Relaxed structures: Cmcm Hf3AlN(001) on I41/amd Mo2N(101)

4 cells of Hf3AlN(001) on 4 of Mo2N(101), with [310] along [1-3-1]; the film is strained by +4.9% and −2.3% in the plane and −0.7% along its normal. The learned potential PET-MAD placed the film on the substrate, for up to three pairs of terminations. DFT then relaxed up to 6 Å on each side of the interface, with the rest of the substrate held and the rest of the film rigid, and the same atoms of each slab alone.

The interface (12 Al, 36 Hf, 64 Mo and 44 N atoms), relaxed in r2SCAN+rVV10:
156
Lattice="6.3829 4.4924 0 -4.2552 8.9848 0 0 0 40.32" pbc="T T F"
N 2.12 1.973 6.787
N -0.008 6.466 6.787
N 4.248 6.466 6.787
N 2.12 10.958 6.787
Mo -0.005 1.972 7.012
Mo -2.133 6.464 7.012
Mo 2.123 6.464 7.012
Mo -0.005 10.957 7.012
N -0.007 0.134 7.663
N -2.134 4.626 7.663
N 2.121 4.626 7.663
N -0.007 9.119 7.663
Mo -0.004 4.707 7.829
Mo 4.252 4.707 7.829
Mo -2.131 9.199 7.829
Mo 2.124 9.199 7.829
Mo 2.13 2.884 8.663
Mo 0.003 7.376 8.663
Mo 4.258 7.376 8.663
Mo 2.13 11.869 8.663
Mo -0.001 1.282 9.538
Mo -2.129 5.774 9.538
Mo 2.126 5.774 9.538
Mo -0.001 10.267 9.538
Mo -0.001 4.1 10.467
Mo 4.255 4.1 10.467
Mo -2.128 8.593 10.467
Mo 2.127 8.593 10.467
N 2.122 3.945 10.561
N -0.006 8.438 10.561
N 4.249 8.438 10.561
N 2.122 12.93 10.561
N -0.004 2.214 11.442
N -2.132 6.706 11.442
N 2.124 6.706 11.442
N -0.004 11.199 11.442
Mo 2.128 2.106 11.524
Mo 0 6.599 11.524
Mo 4.255 6.599 11.524
Mo 2.128 11.091 11.524
Mo 0 0.364 12.461
Mo -2.128 4.856 12.461
Mo 2.128 4.856 12.461
Mo 0 9.349 12.461
Mo 0 3.31 13.293
Mo 4.255 3.31 13.293
Mo -2.128 7.802 13.293
Mo 2.128 7.802 13.293
Mo 2.128 1.567 14.23
Mo 0 6.06 14.23
Mo 4.255 6.06 14.23
Mo 2.128 10.552 14.23
N 0 1.47 14.282
N -2.128 5.962 14.282
N 2.128 5.962 14.282
N 0 10.454 14.282
N 0 4.22 15.219
N 4.255 4.22 15.219
N -2.128 8.712 15.219
N 2.128 8.712 15.219
Mo 2.128 4.122 15.272
Mo 0 8.614 15.272
Mo 4.255 8.614 15.272
Mo 2.128 13.106 15.272
Mo 0.022 2.356 16.198
Mo -2.089 6.865 16.213
Mo -0.014 11.357 16.198
Mo 2.109 6.895 16.268
Mo -0.086 5.306 17.026
Mo 4.307 5.293 17.05
Mo -2.116 9.815 17.026
Mo 2.096 9.639 17.098
Mo 2.133 3.656 17.854
Mo 4.209 8.007 17.95
Mo 2.147 12.63 17.892
N -0.011 3.437 17.972
N 4.284 3.467 18.039
Mo 0.002 8.067 17.965
N -2.124 7.996 18.07
N 2.109 7.768 18.186
N 2.127 1.862 18.892
N 2.139 10.781 18.866
Mo 0.01 1.586 18.979
Mo -2.149 6.065 18.991
N 4.173 6.214 19.048
N 0.031 6.266 19.003
Mo 0.038 10.589 19.032
Mo 2.072 6.05 19.561
Mo -0.071 4.348 19.781
Mo 2.095 8.942 19.906
Mo -2.095 9.013 19.921
Mo 4.379 4.353 19.964
Mo 2.185 3.077 20.512
Mo 2.359 11.864 20.592
Mo 4.355 7.245 20.822
Mo -0.461 7.007 20.882
Al 3.8 9.671 21.89
Al 3.035 5.317 22.066
Hf 0.734 10.609 22.125
Hf -0.291 0.912 22.153
Hf 0.37 4.252 22.444
Al -2.311 8.059 22.442
Hf 1.552 7.573 22.526
Al 2.218 1.934 22.655
Hf 4.454 7.238 23.98
Hf 3.909 3.72 24.18
Hf -1.158 6.154 24.191
Hf -0.682 9.307 24.322
N 5.608 5.296 24.423
N 0.945 10.973 24.502
N -0.159 4.217 24.598
N 0.542 7.547 24.626
Hf 2.57 12.463 24.799
Hf 2.172 9.198 24.938
Hf 0.894 2.328 24.986
Hf 1.635 5.688 24.985
Hf 5.173 5.335 26.711
Al -2.603 6.237 26.721
Al 3.239 7.292 26.746
Al -2.129 9.474 26.741
Al 2.682 3.833 26.757
Hf -0.659 4.26 26.751
Hf -0.018 7.628 26.776
Hf 0.464 10.964 26.758
Hf 1.048 2.356 28.561
Hf 1.58 5.725 28.561
Hf -3.739 7.971 28.561
Hf 2.112 9.095 28.561
N -0.115 4.203 28.945
N 5.736 5.326 28.945
N 0.417 7.572 28.945
N 0.948 10.942 28.945
Hf 4.036 3.801 29.319
Hf -1.283 6.047 29.319
Hf 4.568 7.17 29.319
Hf -0.751 9.417 29.319
Hf -0.149 0.799 31.125
Al 2.419 2.262 31.149
Hf 0.382 4.168 31.125
Al 2.951 5.631 31.149
Hf 0.914 7.537 31.125
Al -2.368 7.878 31.149
Al 3.483 9.001 31.149
Hf 1.446 10.906 31.125
Hf 4.058 3.78 32.972
Hf -1.261 6.027 32.972
Hf 4.59 7.15 32.972
Hf -0.729 9.396 32.972
N -0.033 4.2 33.416
N 5.818 5.323 33.416
N 0.498 7.569 33.416
N 1.03 10.939 33.416
Hf 1.071 2.359 33.607
Hf 1.603 5.728 33.607
Hf -3.716 7.974 33.607
Hf 2.135 9.097 33.607

The strained slab of Cmcm Hf3AlN(001) alone (12 Al, 36 Hf and 12 N atoms), relaxed in r2SCAN+rVV10:
60
Lattice="6.3829 4.4924 0 -4.2552 8.9848 0 0 0 25.6" pbc="T T F"
Al 2.404 2.227 7.088
Al 2.937 5.601 7.088
Al -2.382 7.848 7.088
Al 3.468 8.965 7.088
Hf -0.179 0.82 7.377
Hf 0.355 4.188 7.378
Hf 0.885 7.558 7.377
Hf 1.419 10.927 7.378
Hf 3.983 3.791 9.024
Hf -1.336 6.037 9.023
Hf 4.516 7.161 9.025
Hf -0.803 9.407 9.025
N -0.114 4.208 9.457
N 5.737 5.331 9.457
N 0.418 7.577 9.458
N 0.95 10.947 9.457
Hf 1.045 2.365 9.829
Hf 1.577 5.734 9.829
Hf -3.742 7.98 9.829
Hf 2.109 9.104 9.829
Al 2.694 3.898 11.631
Hf -0.626 4.238 11.625
Hf 5.225 5.361 11.625
Al -2.625 6.144 11.631
Al 3.225 7.266 11.631
Hf -0.094 7.608 11.625
Al -2.094 9.513 11.631
Hf 0.438 10.977 11.625
Hf 1.036 2.36 13.435
Hf 1.568 5.729 13.435
Hf -3.751 7.975 13.435
Hf 2.1 9.098 13.435
N -0.127 4.207 13.819
N 5.724 5.33 13.819
N 0.405 7.576 13.819
N 0.937 10.946 13.819
Hf 4.025 3.805 14.193
Hf -1.294 6.051 14.193
Hf 4.557 7.174 14.193
Hf -0.762 9.421 14.193
Hf -0.161 0.802 15.999
Al 2.408 2.266 16.023
Hf 0.371 4.172 15.999
Al 2.939 5.635 16.023
Hf 0.903 7.541 15.999
Al -2.38 7.882 16.023
Al 3.471 9.005 16.023
Hf 1.435 10.91 15.999
Hf 4.046 3.784 17.846
Hf -1.273 6.03 17.846
Hf 4.578 7.154 17.846
Hf -0.741 9.4 17.846
N -0.045 4.204 18.291
N 5.806 5.327 18.291
N 0.487 7.573 18.291
N 1.019 10.942 18.291
Hf 1.06 2.363 18.482
Hf 1.592 5.732 18.482
Hf -3.727 7.978 18.482
Hf 2.124 9.101 18.482

The interface (12 Al, 36 Hf, 64 Mo and 44 N atoms), relaxed in r2SCAN+rVV10:
156
Lattice="6.3829 4.4924 0 -4.2552 8.9848 0 0 0 40.32" pbc="T T F"
N 2.12 1.973 6.694
N -0.008 6.466 6.694
N 4.248 6.466 6.694
N 2.12 10.958 6.694
Mo -0.005 1.972 6.919
Mo -2.133 6.464 6.919
Mo 2.123 6.464 6.919
Mo -0.005 10.957 6.919
N -0.007 0.134 7.57
N -2.134 4.626 7.57
N 2.121 4.626 7.57
N -0.007 9.119 7.57
Mo -0.004 4.707 7.737
Mo 4.252 4.707 7.737
Mo -2.131 9.199 7.737
Mo 2.124 9.199 7.737
Mo 2.13 2.884 8.57
Mo 0.003 7.376 8.57
Mo 4.258 7.376 8.57
Mo 2.13 11.869 8.57
Mo -0.001 1.282 9.445
Mo -2.129 5.774 9.445
Mo 2.126 5.774 9.445
Mo -0.001 10.267 9.445
Mo -0.001 4.1 10.374
Mo 4.255 4.1 10.374
Mo -2.128 8.593 10.374
Mo 2.127 8.593 10.374
N 2.122 3.945 10.468
N -0.006 8.438 10.468
N 4.249 8.438 10.468
N 2.122 12.93 10.468
N -0.004 2.214 11.349
N -2.132 6.706 11.349
N 2.124 6.706 11.349
N -0.004 11.199 11.349
Mo 2.128 2.106 11.431
Mo 0 6.599 11.431
Mo 4.255 6.599 11.431
Mo 2.128 11.091 11.431
Mo 0 0.364 12.368
Mo -2.128 4.856 12.368
Mo 2.128 4.856 12.368
Mo 0 9.349 12.368
Mo 0 3.31 13.2
Mo 4.255 3.31 13.2
Mo -2.128 7.802 13.2
Mo 2.128 7.802 13.2
Mo 2.128 1.567 14.137
Mo 0 6.06 14.137
Mo 4.255 6.06 14.137
Mo 2.128 10.552 14.137
N 0 1.47 14.189
N -2.128 5.962 14.189
N 2.128 5.962 14.189
N 0 10.454 14.189
N 0 4.22 15.127
N 4.255 4.22 15.127
N -2.128 8.712 15.127
N 2.128 8.712 15.127
Mo 2.128 4.122 15.179
Mo 0 8.614 15.179
Mo 4.255 8.614 15.179
Mo 2.128 13.106 15.179
Mo 0.003 2.409 16.034
Mo -2.15 6.843 16.121
Mo 2.145 6.857 16.118
Mo -0.035 11.381 16.172
Mo 4.262 5.304 16.912
Mo -2.115 9.763 16.899
Mo 2.049 9.849 16.939
Mo 0.024 5.174 17.076
Mo 4.267 8.163 17.723
Mo 2.118 12.506 17.81
N -2.129 7.877 17.908
N 2.142 8.045 17.934
Mo 0.018 8.081 17.869
N 4.233 3.541 18.036
Mo 2.09 3.568 18.179
Mo 0.057 1.746 18.518
N -0.038 3.778 18.71
N 4.29 6.313 18.713
Mo 2.197 6.166 18.898
N 2.062 10.68 18.884
N 0.006 6.289 19.01
Mo -0.066 10.655 18.996
Mo -2.063 6.075 19.087
Mo -2.115 9.02 19.557
N 2.009 2.08 19.73
Mo 4.472 4.58 19.901
Mo 2.215 8.857 19.924
Mo 4.762 7.675 20.198
Mo 0.408 4.845 20.547
Mo 0.095 7.577 20.645
Mo 2.076 11.762 20.612
Mo 0.186 1.326 20.915
Hf 2.57 2.999 21.644
Hf 2.974 6.339 21.979
Hf 3.834 9.775 22.028
N 1.776 8.145 22.253
Hf -2.233 8.519 22.286
N 1.378 4.705 22.496
Hf 0.787 9.977 22.642
N 2.499 11.535 22.638
N 0.95 1.423 22.775
Hf -0.338 3.233 22.955
Hf 5.447 4.326 22.961
Hf 0.179 6.516 23.083
Hf 1.925 4.706 24.701
Al 4.355 6.221 24.718
Hf 2.343 8.13 24.679
Hf 2.927 11.428 24.746
Al -0.37 11.717 24.665
Hf 1.365 1.359 24.796
Al -1.506 4.992 24.758
Al -0.839 8.507 24.754
Hf -0.329 3.232 26.539
Hf 5.498 4.352 26.506
Hf 0.205 6.595 26.514
Hf 0.742 9.978 26.564
N 0.834 1.387 26.93
N 1.366 4.756 26.93
N 1.898 8.126 26.93
N 2.43 11.495 26.93
Hf 2.53 2.912 27.316
Hf 3.062 6.281 27.316
Hf -2.257 8.527 27.316
Hf 3.594 9.65 27.316
Hf 0.323 1.417 29.117
Al 4.181 4.444 29.105
Hf 0.855 4.786 29.117
Al -1.138 6.691 29.105
Al 4.713 7.814 29.105
Hf 1.387 8.155 29.117
Al -0.606 10.06 29.105
Hf 1.919 11.525 29.117
Hf 2.534 2.905 30.911
Hf 3.066 6.275 30.911
Hf -2.253 8.521 30.911
Hf 3.598 9.644 30.911
N 0.848 1.387 31.266
N 1.38 4.757 31.266
N 1.912 8.126 31.266
N 2.444 11.495 31.266
Hf -0.338 3.236 31.695
Hf 5.513 4.359 31.695
Hf 0.194 6.605 31.695
Hf 0.726 9.975 31.695
Hf 1.352 1.375 33.364
Hf 1.884 4.744 33.364
Hf 2.416 8.113 33.364
Hf 2.948 11.483 33.364
Al 3.941 2.799 33.627
Al -1.378 5.045 33.627
Al 4.473 6.168 33.627
Al -0.846 8.414 33.627

The strained slab of Cmcm Hf3AlN(001) alone (12 Al, 36 Hf and 12 N atoms), relaxed in r2SCAN+rVV10:
60
Lattice="6.3829 4.4924 0 -4.2552 8.9848 0 0 0 25.6" pbc="T T F"
Hf 2.697 3.144 7.099
Hf 3.229 6.514 7.099
Hf -2.09 8.76 7.099
Hf 3.761 9.883 7.099
N 1.044 1.616 7.295
N 1.576 4.985 7.295
N 2.108 8.354 7.295
N 2.64 11.724 7.295
Hf -0.159 3.458 7.771
Hf 5.691 4.581 7.77
Hf 0.372 6.827 7.771
Hf 0.904 10.197 7.769
Hf 1.477 1.588 9.597
Al 4.037 3.045 9.566
Hf 2.01 4.958 9.596
Al -1.282 5.291 9.566
Al 4.569 6.415 9.566
Hf -3.309 7.204 9.596
Hf 2.541 8.327 9.596
Al -0.75 8.661 9.566
Hf -0.212 3.465 11.395
Hf 5.639 4.588 11.395
Hf 0.32 6.834 11.395
Hf 0.852 10.203 11.395
N 0.962 1.627 11.783
N 1.494 4.996 11.783
N 2.026 8.365 11.783
N 2.558 11.735 11.783
Hf 2.658 3.151 12.168
Hf 3.19 6.521 12.168
Hf -2.129 8.767 12.168
Hf 3.722 9.89 12.168
Hf 0.451 1.657 13.97
Al -1.542 3.561 13.957
Al 4.309 4.684 13.957
Hf 0.983 5.026 13.97
Al -1.01 6.93 13.957
Hf 1.515 8.395 13.97
Al -0.478 10.3 13.957
Hf 2.047 11.764 13.97
Hf 2.662 3.145 15.764
Hf 3.194 6.514 15.764
Hf -2.125 8.761 15.764
Hf 3.726 9.884 15.764
N 0.976 1.627 16.119
N 1.508 4.996 16.119
N 2.04 8.366 16.119
N 2.571 11.735 16.119
Hf -0.21 3.476 16.548
Hf 5.641 4.599 16.548
Hf 0.322 6.845 16.548
Hf 0.854 10.214 16.548
Hf 1.48 1.614 18.216
Hf 2.012 4.984 18.216
Hf -3.307 7.23 18.216
Hf 2.544 8.353 18.216
Al 4.069 3.038 18.48
Al -1.25 5.285 18.48
Al 4.601 6.408 18.48
Al -0.718 8.654 18.48

The interface (12 Al, 36 Hf, 64 Mo and 44 N atoms), relaxed in r2SCAN+rVV10:
156
Lattice="6.3829 4.4924 0 -4.2552 8.9848 0 0 0 40.32" pbc="T T F"
N 0 0.082 6.608
N -2.128 4.574 6.608
N 2.128 4.574 6.608
N 0 9.067 6.608
Mo 0.001 4.817 6.812
Mo 4.256 4.817 6.812
Mo -2.127 9.309 6.812
Mo 2.128 9.309 6.812
Mo 2.131 2.863 7.625
Mo 0.004 7.356 7.625
Mo 4.259 7.356 7.625
Mo 2.131 11.848 7.625
Mo 0.006 1.319 8.378
Mo -2.122 5.812 8.378
Mo 2.133 5.812 8.378
Mo 0.006 10.304 8.378
Mo 0.004 4.06 9.245
Mo 4.259 4.06 9.245
Mo -2.124 8.553 9.245
Mo 2.131 8.553 9.245
N 2.125 3.928 9.395
N -0.003 8.42 9.395
N 4.252 8.42 9.395
N 2.125 12.913 9.395
N -0.003 2.241 10.324
N -2.131 6.734 10.324
N 2.125 6.734 10.324
N -0.003 11.226 10.324
Mo 2.129 2.125 10.475
Mo 0.001 6.617 10.475
Mo 4.257 6.617 10.475
Mo 2.129 11.11 10.475
Mo 0.003 0.396 11.313
Mo -2.124 4.888 11.313
Mo 2.131 4.888 11.313
Mo 0.003 9.381 11.313
Mo 0 3.31 12.145
Mo 4.255 3.31 12.145
Mo -2.128 7.802 12.145
Mo 2.128 7.802 12.145
N 0 1.47 13.134
Mo 2.128 1.567 13.081
N -2.128 5.962 13.134
N 2.128 5.962 13.134
Mo 0 6.06 13.081
Mo 4.255 6.06 13.081
N 0 10.454 13.134
Mo 2.128 10.552 13.081
Mo 2.128 4.122 14.124
N 0 4.22 14.071
N 4.255 4.22 14.071
Mo 0 8.614 14.124
Mo 4.255 8.614 14.124
N -2.128 8.712 14.071
N 2.128 8.712 14.071
Mo 2.128 13.106 14.124
Mo 0 2.379 15.061
Mo -2.128 6.872 15.061
Mo 2.128 6.872 15.061
Mo 0 11.364 15.061
Mo -0.004 5.347 15.84
Mo -2.126 9.858 15.848
Mo 4.246 5.307 15.87
Mo 2.106 9.824 15.87
Mo 4.25 8.078 16.729
Mo 2.128 3.514 16.803
N -2.148 8.044 16.849
Mo -0.011 8.014 16.837
Mo 2.122 12.54 16.791
N -0.017 3.545 16.895
N 4.25 3.48 16.883
N 2.131 8.053 16.947
Mo 0.035 1.67 17.811
N -0.017 6.101 17.799
Mo -2.119 6.201 17.832
Mo 2.084 6.17 17.82
N 4.246 6.28 17.765
N 2.107 10.712 17.847
N 2.139 1.639 17.853
Mo -0.018 10.608 17.886
Mo 4.28 4.484 18.815
Mo -0.03 4.279 18.91
Mo -2.191 8.772 18.86
Mo 2.158 8.926 18.929
Mo 2.063 2.823 19.605
Mo -0.032 7.233 19.607
Mo 4.302 7.214 19.568
Mo 2.135 11.637 19.668
Mo 2.108 5.523 20.288
Mo 0.001 1.01 20.377
Mo -2.055 5.494 20.504
N -2.134 9.88 20.586
N 4.289 5.362 20.698
N 0.059 5.476 20.724
Mo -0.008 9.439 20.651
N 2.087 10.045 21.01
Hf -2.461 8.047 21.914
Hf 2.872 8.217 21.951
Hf -0.349 3.778 22.129
Hf 2.342 2.113 22.331
Hf 2.897 5.228 22.595
N -1.725 5.875 22.628
Hf 0.185 7.017 22.582
N -0.718 9.205 22.735
N 4.035 3.395 22.872
Hf 5.635 5.013 22.903
N 4.377 6.916 22.859
Hf 1.03 10.677 22.918
Al 1.204 5.287 24.741
Hf -1.934 5.728 24.7
Al 0.851 2.21 24.751
Al 1.881 8.713 24.759
Hf -1.281 9.201 24.821
Al 2.557 12.256 24.797
Hf 3.503 3.529 24.944
Hf 4.011 6.927 24.896
Hf 5.667 5.048 26.629
Hf 0.276 7.231 26.627
Hf 0.886 10.628 26.613
Hf -0.25 3.911 26.721
N 3.935 3.495 27.051
N -1.384 5.742 27.051
N 4.467 6.865 27.051
N -0.852 9.111 27.051
Hf 2.24 1.971 27.437
Hf 2.771 5.34 27.437
Hf -2.547 7.586 27.437
Hf 3.303 8.709 27.437
Al 0.589 0.438 29.226
Hf 4.447 3.465 29.238
Al 1.121 3.807 29.226
Hf -0.873 5.712 29.238
Hf 4.979 6.835 29.238
Al 1.652 7.177 29.226
Hf -0.341 9.081 29.238
Al 2.184 10.546 29.226
Hf 2.235 1.977 31.032
Hf 2.767 5.346 31.032
Hf -2.552 7.592 31.032
Hf 3.299 8.715 31.032
N 3.922 3.495 31.387
N -1.397 5.741 31.387
N 4.454 6.864 31.387
N -0.865 9.111 31.387
Hf -0.212 3.893 31.816
Hf 5.639 5.016 31.816
Hf 0.32 7.262 31.816
Hf 0.852 10.631 31.816
Hf 3.418 3.508 33.485
Hf -1.901 5.754 33.485
Hf 3.95 6.877 33.485
Hf -1.369 9.123 33.485
Al 0.828 2.084 33.748
Al 1.36 5.453 33.748
Al 1.892 8.822 33.748
Al 2.424 12.192 33.748
